Relaxed structures: Zr3SiN

In Zr3SiN, one Si atom in 6 was replaced by Ge or In. All runs used one cell of 30 atoms, in which the atoms and the lattice relaxed.

Ge substituting for Si in Zr3SiN (Cmcm), 1 in 6, relaxed in r2SCAN:
{"group": "Amm2", "cell": {"a": 8.611, "b": 10.415, "c": 11.141}, "sites": [["Ge", "2a", 0, 0, 0.0806], ["N", "4c", 0.25, 0, 0.3332], ["N", "8f", 0.25, 0.1666, 0.8333], ["Si", "2b", 0.5, 0, 0.5867], ["Si", "4d", 0, 0.1666, 0.5798], ["Si", "4e", 0.5, 0.1668, 0.0871], ["Zr", "2a", 0, 0, 0.3928], ["Zr", "2b", 0.5, 0, 0.274], ["Zr", "4c", 0.1972, 0, 0.7021], ["Zr", "4c", 0.3046, 0, 0.9637], ["Zr", "4d", 0, 0.1674, 0.8916], ["Zr", "4e", 0.5, 0.1665, 0.7739], ["Zr", "8f", 0.1987, 0.1677, 0.2028], ["Zr", "8f", 0.3027, 0.1666, 0.4647]]}

Ge substituting for Si in Zr3SiN (Cmcm), 1 in 6, relaxed in PBEsol:
{"group": "Amm2", "cell": {"a": 8.574, "b": 10.299, "c": 11.038}, "sites": [["Ge", "2a", 0, 0, 0.0811], ["N", "4c", 0.2499, 0, 0.3333], ["N", "8f", 0.2501, 0.1666, 0.8333], ["Si", "2b", 0.5, 0, 0.5859], ["Si", "4d", 0, 0.1667, 0.5807], ["Si", "4e", 0.5, 0.1667, 0.0863], ["Zr", "2a", 0, 0, 0.3919], ["Zr", "2b", 0.5, 0, 0.2752], ["Zr", "4c", 0.1981, 0, 0.7026], ["Zr", "4c", 0.3034, 0, 0.9631], ["Zr", "4d", 0, 0.1674, 0.8905], ["Zr", "4e", 0.5, 0.1665, 0.7749], ["Zr", "8f", 0.1995, 0.1675, 0.2033], ["Zr", "8f", 0.3018, 0.1667, 0.4641]]}

Ge substituting for Si in Zr3SiN (Cmcm), 1 in 6, relaxed in HSE06:
{"group": "Amm2", "cell": {"a": 8.581, "b": 10.37, "c": 11.093}, "sites": [["Ge", "2a", 0, 0, 0.0807], ["N", "4c", 0.2499, 0, 0.3335], ["N", "8f", 0.2501, 0.1666, 0.8332], ["Si", "2b", 0.5, 0, 0.5862], ["Si", "4d", 0, 0.1669, 0.5802], ["Si", "4e", 0.5, 0.1664, 0.0869], ["Zr", "2a", 0, 0, 0.393], ["Zr", "2b", 0.5, 0, 0.2745], ["Zr", "4c", 0.1975, 0, 0.7024], ["Zr", "4c", 0.3039, 0, 0.9631], ["Zr", "4d", 0, 0.1675, 0.8914], ["Zr", "4e", 0.5, 0.1665, 0.7737], ["Zr", "8f", 0.1992, 0.1675, 0.2033], ["Zr", "8f", 0.3024, 0.1668, 0.4644]]}

Ge substituting for Si in Zr3SiN (Cmcm), 1 in 6, relaxed in HISS:
{"group": "Amm2", "cell": {"a": 8.557, "b": 10.373, "c": 11.077}, "sites": [["Ge", "2a", 0, 0, 0.0804], ["N", "4c", 0.2499, 0, 0.3334], ["N", "8f", 0.25, 0.1666, 0.8332], ["Si", "2b", 0.5, 0, 0.5865], ["Si", "4d", 0, 0.1669, 0.5798], ["Si", "4e", 0.5, 0.1664, 0.0873], ["Zr", "2a", 0, 0, 0.3932], ["Zr", "2b", 0.5, 0, 0.2742], ["Zr", "4c", 0.1972, 0, 0.7019], ["Zr", "4c", 0.3041, 0, 0.9636], ["Zr", "4d", 0, 0.1675, 0.8917], ["Zr", "4e", 0.5, 0.1665, 0.7735], ["Zr", "8f", 0.1988, 0.1675, 0.2028], ["Zr", "8f", 0.3027, 0.1668, 0.4648]]}

In substituting for Si in Zr3SiN (Cmcm), 1 in 6, relaxed in r2SCAN:
{"group": "Amm2", "cell": {"a": 8.693, "b": 10.377, "c": 11.244}, "sites": [["In", "2a", 0, 0, 0.0824], ["N", "4c", 0.2516, 0, 0.3349], ["N", "8f", 0.2516, 0.1659, 0.833], ["Si", "2b", 0.5, 0, 0.586], ["Si", "4d", 0, 0.1716, 0.5803], ["Si", "4e", 0.5, 0.1659, 0.0884], ["Zr", "2a", 0, 0, 0.3922], ["Zr", "2b", 0.5, 0, 0.2767], ["Zr", "4c", 0.1969, 0, 0.7009], ["Zr", "4c", 0.3095, 0, 0.96], ["Zr", "4d", 0, 0.1701, 0.8834], ["Zr", "4e", 0.5, 0.166, 0.7727], ["Zr", "8f", 0.207, 0.1692, 0.2064], ["Zr", "8f", 0.3026, 0.1672, 0.4658]]}

In substituting for Si in Zr3SiN (Cmcm), 1 in 6, relaxed in PBEsol:
{"group": "Amm2", "cell": {"a": 8.653, "b": 10.267, "c": 11.132}, "sites": [["In", "2a", 0, 0, 0.0828], ["N", "4c", 0.2513, 0, 0.3349], ["N", "8f", 0.2518, 0.1659, 0.8332], ["Si", "2b", 0.5, 0, 0.585], ["Si", "4d", 0, 0.1715, 0.5811], ["Si", "4e", 0.5, 0.1659, 0.0877], ["Zr", "2a", 0, 0, 0.3916], ["Zr", "2b", 0.5, 0, 0.2781], ["Zr", "4c", 0.1978, 0, 0.7016], ["Zr", "4c", 0.3087, 0, 0.9598], ["Zr", "4d", 0, 0.1699, 0.8822], ["Zr", "4e", 0.5, 0.1659, 0.7739], ["Zr", "8f", 0.2077, 0.1692, 0.2066], ["Zr", "8f", 0.3015, 0.1674, 0.4652]]}

In substituting for Si in Zr3SiN (Cmcm), 1 in 6, relaxed in HSE06:
{"group": "Amm2", "cell": {"a": 8.665, "b": 10.322, "c": 11.206}, "sites": [["In", "2a", 0, 0, 0.0825], ["N", "4c", 0.2518, 0, 0.3349], ["N", "8f", 0.2518, 0.166, 0.8331], ["Si", "2b", 0.5, 0, 0.5858], ["Si", "4d", 0, 0.1716, 0.5805], ["Si", "4e", 0.5, 0.1658, 0.0884], ["Zr", "2a", 0, 0, 0.3919], ["Zr", "2b", 0.5, 0, 0.2767], ["Zr", "4c", 0.1974, 0, 0.7014], ["Zr", "4c", 0.3091, 0, 0.9594], ["Zr", "4d", 0, 0.1702, 0.8831], ["Zr", "4e", 0.5, 0.1659, 0.7729], ["Zr", "8f", 0.2075, 0.1692, 0.207], ["Zr", "8f", 0.3022, 0.1672, 0.4654]]}

In substituting for Si in Zr3SiN (Cmcm), 1 in 6, relaxed in HISS:
{"group": "Amm2", "cell": {"a": 8.643, "b": 10.313, "c": 11.197}, "sites": [["In", "2a", 0, 0, 0.0821], ["N", "4c", 0.2519, 0, 0.3349], ["N", "8f", 0.2516, 0.166, 0.833], ["Si", "2b", 0.5, 0, 0.5862], ["Si", "4d", 0, 0.1716, 0.5802], ["Si", "4e", 0.5, 0.1658, 0.0888], ["Zr", "2a", 0, 0, 0.392], ["Zr", "2b", 0.5, 0, 0.2765], ["Zr", "4c", 0.1972, 0, 0.7009], ["Zr", "4c", 0.3093, 0, 0.9598], ["Zr", "4d", 0, 0.1703, 0.8835], ["Zr", "4e", 0.5, 0.166, 0.7726], ["Zr", "8f", 0.2071, 0.1692, 0.2066], ["Zr", "8f", 0.3026, 0.1671, 0.4659]]}
